Relaxed structures: Fd-3m NdPt2(110) on F-43m ZnSe(110)

1 cell of NdPt2(110) on 2 of ZnSe(110), with [1-10] along [001]; the film is strained by +3.1% and +3.1% in the plane and −2.4% along its normal. The learned potential PET-MAD placed the film on the substrate, for up to three pairs of terminations. DFT then relaxed up to 6 Å on each side of the interface, with the rest of the substrate held and the rest of the film rigid, and the same atoms of each slab alone.

The interface (10 Nd, 20 Pt, 20 Se and 20 Zn atoms), relaxed in r2SCAN+rVV10:
70
Lattice="0 5.6447 0 -7.9828 0 0 0 0 46.08" pbc="T T F"
Se -3.995 4.357 7.02
Se -0.003 4.357 7.02
Zn -5.992 3.236 7.653
Zn -2 3.236 7.653
Zn -3.991 5.633 9.089
Zn 0.001 5.633 9.089
Se -5.988 1.408 9.19
Se -1.996 1.408 9.19
Se -3.991 4.252 11.145
Se 0 4.252 11.145
Zn -5.986 2.833 11.189
Zn -1.994 2.833 11.189
Zn -3.991 0 13.159
Zn 0 0 13.159
Se -5.987 1.411 13.159
Se -1.996 1.411 13.159
Zn -5.987 2.822 15.154
Zn -1.996 2.822 15.154
Se -3.991 4.234 15.154
Se 0 4.234 15.154
Zn -3.991 0 17.15
Zn 0 0 17.15
Se -5.987 1.411 17.15
Se -1.996 1.411 17.15
Zn -5.987 2.822 19.146
Zn -1.996 2.822 19.146
Se -3.991 4.234 19.146
Se 0 4.234 19.146
Se -5.94 1.368 21.082
Se -1.985 1.365 21.086
Zn -7.95 5.644 21.185
Zn -3.959 5.573 21.23
Zn -5.977 2.916 22.93
Zn -1.978 2.888 22.937
Se -0.009 4.287 23.25
Se -3.971 4.254 23.319
Se -6.447 1.459 24.829
Se -2.098 1.385 24.947
Zn -7.09 3.967 25.748
Zn -4.284 1.258 25.834
Nd -2.761 4.114 26.413
Nd -0.333 1.25 27.219
Pt -5.492 5.405 27.441
Pt -5.452 2.722 27.485
Pt -7.777 4.075 28.17
Pt -3.329 1.191 28.317
Pt -1.464 2.65 29.735
Nd -4.265 4.059 29.725
Pt -1.454 5.468 29.763
Nd -6.351 1.243 29.898
Pt -7.39 4.049 30.972
Pt -3.407 1.246 31.06
Nd -0.457 1.235 32.366
Pt -5.415 2.648 32.364
Nd -2.397 4.059 32.365
Pt -5.421 5.472 32.365
Pt -3.422 1.236 33.698
Pt -7.413 4.054 33.7
Pt -1.425 2.647 35.049
Pt -1.428 5.47 35.049
Nd -6.483 1.24 35.091
Nd -4.367 4.062 35.09
Pt -3.393 1.236 36.341
Pt -7.446 4.056 36.344
Pt -5.42 2.653 37.586
Pt -5.425 5.477 37.584
Nd -0.237 1.253 38.319
Nd -2.644 4.075 38.319
Pt -3.172 1.253 38.907
Pt -7.694 4.077 38.908

The strained slab of Fd-3m NdPt2(110) alone (10 Nd and 20 Pt atoms), relaxed in r2SCAN+rVV10:
30
Lattice="0 5.6447 0 -7.9828 0 0 0 0 25.6" pbc="T T F"
Nd -0.193 1.226 7.046
Nd -2.527 4.048 7.045
Pt -5.349 2.638 7.346
Pt -5.354 5.46 7.346
Pt -3.152 1.223 8.039
Pt -7.55 4.046 8.04
Pt -1.358 2.633 9.571
Pt -1.361 5.455 9.571
Nd -6.32 1.225 9.722
Nd -4.383 4.047 9.722
Pt -3.339 1.223 10.867
Pt -7.365 4.046 10.869
Nd -0.39 1.222 12.224
Pt -5.348 2.635 12.222
Nd -2.33 4.047 12.223
Pt -5.354 5.459 12.223
Pt -3.355 1.223 13.556
Pt -7.346 4.042 13.558
Nd -6.416 1.228 14.949
Pt -1.358 2.635 14.907
Nd -4.299 4.05 14.948
Pt -1.361 5.457 14.907
Pt -3.325 1.224 16.199
Pt -7.379 4.043 16.202
Pt -5.353 2.64 17.444
Pt -5.357 5.464 17.442
Nd -0.17 1.241 18.176
Nd -2.577 4.063 18.177
Pt -3.104 1.24 18.765
Pt -7.627 4.064 18.766

The interface (10 Nd, 20 Pt, 20 Se and 20 Zn atoms), relaxed in r2SCAN+rVV10:
70
Lattice="0 5.6447 0 -7.9828 0 0 0 0 46.08" pbc="T T F"
Se -3.995 4.357 7.071
Se -0.003 4.357 7.071
Zn -5.992 3.236 7.704
Zn -2 3.236 7.704
Zn -3.991 5.633 9.14
Zn 0.001 5.633 9.14
Se -5.988 1.408 9.241
Se -1.996 1.408 9.241
Zn -5.986 2.833 11.239
Zn -1.994 2.833 11.239
Se -3.991 4.252 11.196
Se 0 4.252 11.196
Zn -3.991 0 13.209
Zn 0 0 13.209
Se -5.987 1.411 13.209
Se -1.996 1.411 13.209
Zn -5.987 2.822 15.205
Zn -1.996 2.822 15.205
Se -3.991 4.234 15.205
Se 0 4.234 15.205
Zn -3.991 0 17.201
Zn 0 0 17.201
Se -5.987 1.411 17.201
Se -1.996 1.411 17.201
Zn -5.987 2.822 19.196
Zn -1.996 2.822 19.196
Se -3.991 4.234 19.196
Se 0 4.234 19.196
Se -5.989 1.385 21.147
Zn -0.031 0.021 21.171
Se -2.014 1.432 21.203
Zn -3.979 5.628 21.236
Zn -5.985 2.903 23.022
Zn -2.07 2.846 23.203
Se -0.032 4.242 23.158
Se -4.006 4.3 23.306
Zn -7.843 0.155 25.001
Se -5.681 1.596 25.061
Se -1.961 1.376 25.191
Zn -4.015 4.912 25.81
Pt -6.383 0.038 26.983
Pt -2.381 3.026 26.961
Nd -7.205 2.962 27.163
Nd -1.512 0.117 28.049
Pt -4.36 4.269 28.305
Pt -4.53 1.416 28.471
Pt -6.636 5.367 29.539
Pt -2.487 2.783 29.592
Nd -5.75 2.701 30.706
Pt -0.601 1.277 30.895
Nd -3.61 5.556 30.893
Pt -0.595 4.113 30.963
Pt -2.575 2.704 32.194
Pt -6.566 5.53 32.192
Pt -4.574 1.299 33.53
Nd -7.593 2.706 33.53
Pt -4.568 4.12 33.528
Nd -1.55 5.531 33.53
Pt -2.547 2.707 34.906
Pt -6.593 5.529 34.907
Nd -5.576 2.711 36.082
Nd -3.569 5.533 36.084
Pt -0.585 1.295 36.263
Pt -0.577 4.118 36.262
Pt -2.324 2.712 37.848
Pt -6.825 5.535 37.852
Pt -4.574 1.302 38.469
Pt -4.572 4.124 38.47
Nd -7.39 2.724 38.915
Nd -1.764 5.542 38.918

The strained slab of Fd-3m NdPt2(110) alone (10 Nd and 20 Pt atoms), relaxed in r2SCAN+rVV10:
30
Lattice="0 5.6447 0 -7.9828 0 0 0 0 25.6" pbc="T T F"
Pt -6.743 0.006 6.976
Pt -2.081 2.837 7.044
Nd -7.323 2.826 7.798
Nd -1.557 0.001 8.055
Pt -4.585 1.383 8.409
Pt -4.554 4.221 8.407
Pt -6.651 5.603 9.535
Pt -2.561 2.78 9.559
Pt -0.617 1.382 10.868
Nd -5.636 2.793 10.861
Pt -0.626 4.197 10.868
Nd -3.6 5.614 10.868
Pt -2.622 2.783 12.177
Pt -6.614 5.609 12.175
Pt -4.621 1.379 13.513
Nd -7.64 2.786 13.513
Pt -4.616 4.199 13.511
Nd -1.598 5.611 13.512
Pt -2.594 2.787 14.889
Pt -6.641 5.608 14.89
Nd -5.623 2.79 16.065
Nd -3.616 5.613 16.067
Pt -0.632 1.375 16.246
Pt -0.624 4.197 16.245
Pt -2.371 2.791 17.831
Pt -6.872 5.614 17.835
Pt -4.621 1.381 18.452
Pt -4.62 4.203 18.453
Nd -7.438 2.803 18.897
Nd -1.811 5.622 18.901

The interface (10 Nd, 20 Pt, 20 Se and 20 Zn atoms), relaxed in r2SCAN+rVV10:
70
Lattice="0 5.6447 0 -7.9828 0 0 0 0 46.08" pbc="T T F"
Se -3.995 4.357 6.597
Se -0.003 4.357 6.597
Zn -5.992 3.236 7.23
Zn -2 3.236 7.23
Zn -3.991 5.633 8.666
Zn 0.001 5.633 8.666
Se -5.988 1.408 8.767
Se -1.996 1.408 8.767
Se -3.991 4.252 10.722
Se 0 4.252 10.722
Zn -5.986 2.833 10.766
Zn -1.994 2.833 10.766
Zn -3.991 0 12.735
Zn 0 0 12.735
Se -5.987 1.411 12.735
Se -1.996 1.411 12.735
Zn -5.987 2.822 14.731
Zn -1.996 2.822 14.731
Se -3.991 4.234 14.731
Se 0 4.234 14.731
Zn -3.991 0 16.727
Zn 0 0 16.727
Se -5.987 1.411 16.727
Se -1.996 1.411 16.727
Zn -5.987 2.822 18.723
Zn -1.996 2.822 18.723
Se -3.991 4.234 18.723
Se 0 4.234 18.723
Se -5.972 1.339 20.658
Se -2.001 1.374 20.688
Zn -3.976 5.572 20.781
Zn -0.011 5.625 20.761
Zn -5.929 2.772 22.568
Zn -1.945 2.811 22.636
Se -7.923 4.218 22.786
Se -3.953 4.209 22.811
Se -1.73 1.343 24.605
Se -6.089 1.536 24.687
Zn -0.413 4.919 25.179
Zn -3.874 1.451 25.61
Nd -5.239 4.314 25.633
Nd -0.211 1.898 27.164
Pt -7.319 4.71 27.426
Pt -3.425 2.851 27.576
Pt -3.4 5.63 27.563
Pt -5.53 1.363 28.604
Pt -1.572 4.224 28.777
Nd -4.877 4.218 29.672
Pt -7.579 0.046 30.023
Nd -2.561 1.409 30.055
Pt -7.549 2.824 30.051
Pt -5.551 1.42 31.354
Pt -1.533 4.25 31.37
Pt -3.53 0.02 32.645
Nd -0.512 1.432 32.647
Pt -3.536 2.844 32.647
Nd -6.555 4.251 32.648
Pt -1.5 4.251 33.965
Pt -5.529 1.428 34.056
Nd -2.513 1.434 35.252
Nd -4.571 4.256 35.259
Pt -7.512 0.019 35.38
Pt -7.519 2.837 35.379
Pt -1.51 4.252 36.626
Pt -5.805 1.434 36.989
Pt -3.567 0.045 37.676
Pt -3.575 2.829 37.677
Nd -6.305 4.269 38.222
Nd -0.786 1.449 38.301
Pt -1.003 4.275 39.188

The strained slab of Fd-3m NdPt2(110) alone (10 Nd and 20 Pt atoms), relaxed in r2SCAN+rVV10:
30
Lattice="0 5.6447 0 -7.9828 0 0 0 0 26.88" pbc="T T F"
Pt -0.878 4.184 6.968
Nd -0.6 1.358 8.054
Nd -6.319 4.18 8.144
Pt -3.485 2.743 8.488
Pt -3.474 5.61 8.488
Pt -5.68 1.35 9.221
Pt -1.418 4.169 9.501
Pt -7.439 2.754 10.8
Pt -7.439 5.587 10.799
Nd -2.441 1.351 10.871
Nd -4.421 4.173 10.886
Pt -5.424 1.348 12.092
Pt -1.432 4.17 12.129
Nd -0.413 1.349 13.445
Pt -3.437 2.761 13.446
Nd -6.455 4.169 13.446
Pt -3.431 5.582 13.444
Pt -1.4 4.168 14.763
Pt -5.43 1.345 14.855
Nd -2.414 1.351 16.05
Nd -4.472 4.173 16.057
Pt -7.42 2.754 16.178
Pt -7.413 5.581 16.178
Pt -1.411 4.169 17.425
Pt -5.706 1.352 17.787
Pt -3.476 2.746 18.475
Pt -3.468 5.607 18.475
Nd -6.206 4.186 19.021
Nd -0.687 1.366 19.099
Pt -0.903 4.192 19.987
